Relaxed crystal structures

HoMoN2 (Pnma), relaxed in r2SCAN:
{"group": "Pnma", "cell": {"a": 5.674, "b": 3.169, "c": 10.513}, "sites": [["Ho", "4c", 0.0781, 0.25, 0.1466], ["Mo", "4c", 0.4356, 0.25, 0.9078], ["N", "4c", 0.1651, 0.25, 0.7501], ["N", "4c", 0.2612, 0.25, 0.4935]]}

CaMoN3 (C2/m), relaxed in r2SCAN:
{"group": "C2/m", "cell": {"a": 12.263, "b": 3.693, "c": 6.378, "beta": 104.81}, "sites": [["Ca", "4i", 0.1234, 0, 0.3312], ["Mo", "4i", 0.3492, 0, 0.1418], ["N", "4i", 0.1783, 0, 0.9859], ["N", "4i", 0.3437, 0, 0.415], ["N", "4i", 0.4973, 0, 0.8916]]}

PrMoN2 (Pnma), relaxed in r2SCAN:
{"group": "Pnma", "cell": {"a": 5.963, "b": 3.329, "c": 10.908}, "sites": [["Pr", "4c", 0.0813, 0.25, 0.1454], ["Mo", "4c", 0.4464, 0.25, 0.9121], ["N", "4c", 0.1524, 0.25, 0.7382], ["N", "4c", 0.2416, 0.25, 0.4856]]}

LaMoN3 (C2/c), relaxed in r2SCAN:
{"group": "C2/c", "cell": {"a": 10.797, "b": 10.099, "c": 6.294, "beta": 107.72}, "sites": [["La", "4e", 0, 0.0927, 0.25], ["La", "4e", 0, 0.6833, 0.25], ["Mo", "8f", 0.2093, 0.4102, 0.2539], ["N", "8f", 0.1149, 0.112, 0.6545], ["N", "8f", 0.1333, 0.2594, 0.1453], ["N", "8f", 0.1506, 0.4778, 0.4986]]}

NaMoN2 (Pbca), relaxed in r2SCAN:
{"group": "Pbca", "cell": {"a": 5.591, "b": 11.122, "c": 15.298}, "sites": [["Na", "8c", 0.2209, 0.0005, 0.0551], ["Na", "8c", 0.2383, 0.2205, 0.1844], ["Mo", "8c", 0.2144, 0.522, 0.8089], ["Mo", "8c", 0.2309, 0.2271, 0.4322], ["N", "8c", -0.0054, 0.6872, 0.502], ["N", "8c", 0.0441, 0.0127, 0.2049], ["N", "8c", 0.0949, 0.0798, 0.3993], ["N", "8c", 0.166, 0.6879, 0.832]]}

Cs3Mo2N5 (I41), relaxed in r2SCAN:
{"group": "I4_1", "cell": {"a": 13.622, "c": 9.905}, "sites": [["Cs", "4a", 0, 0, 0], ["Cs", "4a", 0, 0, 0.4779], ["Cs", "8b", 0.0761, 0.1999, 0.7666], ["Cs", "8b", 0.0894, 0.7377, 0.4495], ["Mo", "8b", 0.1025, 0.7195, 0.0515], ["Mo", "8b", 0.1225, 0.1948, 0.1968], ["N", "8b", 0.0168, 0.7972, 0.162], ["N", "8b", 0.0385, 0.627, 0.97], ["N", "8b", 0.0942, 0.358, 0.5502], ["N", "8b", 0.1631, 0.8038, 0.922], ["N", "8b", 0.1709, 0.3098, 0.282]]}

Cs10Mo6N15 (R-3c), relaxed in r2SCAN:
{"group": "R-3c", "cell": {"a": 13.195, "c": 28.516}, "sites": [["Cs", "6b", 0, 0, 0], ["Cs", "18e", 0.1733, 0, 0.25], ["Cs", "36f", 0.0517, 0.2168, 0.392], ["Mo", "36f", 0.0216, 0.4385, 0.1839], ["N", "18e", 0.4214, 0, 0.25], ["N", "36f", 0.0112, 0.2241, 0.6787], ["N", "36f", 0.0685, 0.4722, 0.667]]}
